Relaxed surfaces of Hf3C2Pb2 (P-3m1)

Miller indices refer to the conventional cell with roughly a = 3.3 Å, c = 13.4 Å. A slab's termination, or an adsorbate's site, needn't be the most stable one. Unless it was free, the lattice is the bulk crystal's, which may come from another functional.

A (0001) slab (2 C, 3 Hf and 2 Pb atoms), relaxed in r2SCAN:
7
Lattice="3.3261 0 0 -1.6631 2.8805 0 0 0 25.3384" pbc="T T F"
Pb 0 0 7.435
Hf 0 1.92 10.135
C 1.663 0.96 11.285
Hf 0 0 12.669
C 0 1.92 14.053
Hf 1.663 0.96 15.204
Pb 0 0 17.903

A (01-13) slab (10 C, 15 Hf and 10 Pb atoms), relaxed in r2SCAN:
35
Lattice="3.3261 0 0 -1.6631 16.282 0 0 0 25.3696" pbc="T T F"
Pb 0 3.937 7.133
Pb 1.663 8.733 7.843
Hf 0 11.494 7.924
C 1.663 12.896 7.97
C 1.663 16.176 8.024
Hf 1.663 1.354 8.131
Hf 0 14.569 8.16
Pb 1.663 5.728 9.448
C 1.663 1.568 10.342
Hf 1.663 12.954 10.277
Hf 0 3.039 10.405
C 0 14.485 10.386
Hf 1.663 16.144 10.404
Pb 0 10.171 10.66
Pb 0 7.335 12.113
C 0 3.222 12.633
Hf 0 14.61 12.625
Hf 1.663 1.529 12.685
Hf 1.663 4.729 12.744
C 1.663 16.118 12.737
Pb 1.663 12.004 13.257
Pb 1.663 9.168 14.709
Hf 0 0.018 14.964
C 1.663 1.49 15.028
Hf 0 3.195 14.966
C 1.663 4.855 14.983
Hf 0 6.386 15.093
Pb 0 13.612 15.922
Hf 1.663 1.704 17.238
Hf 1.663 4.771 17.209
C 0 3.164 17.345
C 0 6.443 17.4
Hf 1.663 7.845 17.445
Pb 0 10.607 17.527
Pb 1.663 15.403 18.237

A (10-11) slab (8 C, 12 Hf and 8 Pb atoms), relaxed in r2SCAN:
28
Lattice="3.3261 0 0 1.6631 14.097 0 0 0 31.2111" pbc="T T F"
Pb 3.326 9.398 7.167
Hf 1.663 11.338 9.117
Pb 1.663 8.277 9.892
C 3.326 12.157 10.257
Hf 1.663 13.101 11.643
Hf 3.326 10.418 11.746
C 1.663 0.155 12.782
Pb 3.326 7.257 13.032
C 1.663 11.328 12.979
Hf 3.326 1.019 13.965
Hf 3.326 12.395 14.271
Hf 1.663 9.691 14.478
Pb 1.663 3.386 15.284
C 1.663 13.516 15.513
C 3.326 10.558 15.698
Pb 1.663 6.591 15.928
Hf 1.663 0.286 16.733
Hf 1.663 11.679 16.941
Hf 3.326 8.958 17.246
Pb 3.326 2.72 18.179
C 3.326 12.746 18.232
C 1.663 9.822 18.429
Hf 1.663 13.656 19.465
Hf 3.326 10.973 19.568
C 1.663 11.917 20.955
Pb 1.663 1.7 21.319
Hf 3.326 12.736 22.094
Pb 3.326 0.579 24.044

A (01-12) slab (8 C, 12 Hf and 8 Pb atoms), relaxed in r2SCAN with the first 14 atoms held:
28
Lattice="3.3261 0 0 0 14.9539 0 0 0 24.5714" pbc="T T F"
Hf 0 11.882 10.158
Pb 1.663 9.074 10.29
C 1.663 13.308 10.603
Hf 0 0 10.957
C 1.663 1.646 11.31
Pb 1.663 5.88 11.623
Hf 0 3.072 11.755
Hf 1.663 12.992 12.816
Pb 0 10.184 12.948
C 0 14.418 13.261
Hf 1.663 1.11 13.615
C 0 2.755 13.968
Pb 0 6.99 14.282
Hf 1.663 4.182 14.413
Pb 0 8.035 7.523
Hf 1.663 10.875 7.661
C 0 12.264 7.899
Hf 1.663 13.887 8.438
C 0 0.561 8.658
Pb 0 4.737 8.832
Hf 1.663 1.961 9.1
Hf 0 14.102 15.471
Pb 1.663 11.327 15.739
C 1.663 0.549 15.913
Hf 0 2.177 16.133
C 1.663 3.8 16.672
Hf 0 5.189 16.911
Pb 1.663 8.029 17.049

A (01-11) slab (8 C, 12 Hf and 8 Pb atoms), relaxed in r2SCAN:
28
Lattice="3.3261 0 0 -1.6631 14.097 0 0 0 26.9861" pbc="T T F"
Pb 0 8.567 7.354
Hf 1.663 11.222 8.13
C 0 12.492 8.737
Hf 1.663 13.977 9.502
C 1.663 1.444 9.95
Pb 1.663 8.913 10.265
Hf 0 2.764 10.575
Pb 1.663 5.514 10.651
Hf 0 11.672 10.887
C 1.663 13.071 11.529
Hf 1.663 0.536 12.146
C 0 2.121 12.7
Hf 1.663 3.471 13.337
Pb 0 6.233 13.506
Pb 0 9.63 13.48
Hf 1.663 12.391 13.649
C 0 13.742 14.286
Hf 0 1.23 14.84
C 1.663 2.792 15.457
Hf 0 4.191 16.099
Pb 1.663 10.348 16.335
Hf 0 13.099 16.411
Pb 1.663 6.949 16.721
C 0 0.321 17.036
Hf 1.663 1.886 17.485
C 0 3.37 18.25
Hf 1.663 4.641 18.857
Pb 0 7.295 19.632

A (01-11) slab (12 C, 18 Hf and 12 Pb atoms), relaxed in r2SCAN:
42
Lattice="3.3261 0 0 -1.6631 14.097 0 0 0 32.6256" pbc="T T F"
Pb 0 8.717 7.049
Hf 1.663 11.265 8.102
C 0 12.534 8.715
Hf 1.663 13.999 9.514
C 1.663 1.45 10.003
Pb 1.663 8.89 10.085
Hf 0 2.753 10.655
Pb 1.663 5.488 10.657
Hf 0 11.682 10.852
C 1.663 13.059 11.525
Hf 1.663 0.495 12.183
C 0 2.073 12.769
Pb 0 9.545 13.184
Hf 1.663 3.398 13.42
Pb 0 6.163 13.494
Hf 1.663 12.32 13.63
C 0 13.669 14.32
Hf 0 1.134 14.925
C 1.663 2.725 15.534
Pb 1.663 10.21 16.086
Hf 0 4.066 16.19
Hf 0 12.974 16.435
Pb 1.663 6.83 16.539
C 0 0.218 17.092
Hf 1.663 1.808 17.701
C 0 3.371 18.306
Hf 1.663 4.72 18.996
Pb 0 10.877 19.131
Hf 1.663 13.642 19.206
Pb 0 7.495 19.442
C 1.663 0.87 19.856
Hf 0 2.448 20.442
C 1.663 3.981 21.101
Hf 0 5.358 21.774
Hf 1.663 0.19 21.971
Pb 1.663 11.552 21.968
Pb 1.663 8.15 22.54
C 0 1.493 22.623
Hf 1.663 3.041 23.112
C 0 4.506 23.911
Hf 1.663 5.775 24.524
Pb 0 8.323 25.576

A (10-10) slab (8 C, 12 Hf and 8 Pb atoms), relaxed in r2SCAN:
28
Lattice="3.3261 0 0 0 13.7996 0 0 0 29.4025" pbc="T T F"
Pb 0 9.13 7.142
Hf 1.663 11.442 8.619
C 0 12.546 9.494
Pb 1.663 8.672 10.104
Hf 1.663 0.001 10.594
C 0 1.413 11.407
Hf 0 11.238 11.371
Hf 1.663 2.545 12.328
C 1.663 12.429 12.344
Pb 0 5.175 13.087
Hf 0 13.795 13.314
Pb 0 8.575 13.354
C 1.663 1.401 14.233
Hf 1.663 11.241 14.219
Hf 0 2.559 15.184
C 0 12.398 15.169
Pb 1.663 5.224 16.048
Hf 1.663 0.005 16.088
Pb 1.663 8.625 16.315
C 0 1.371 17.058
Hf 0 11.255 17.074
Hf 1.663 2.562 18.031
C 1.663 12.386 17.996
Hf 0 -0.001 18.808
Pb 0 5.127 19.298
C 1.663 1.253 19.909
Hf 0 2.357 20.784
Pb 1.663 4.67 22.26
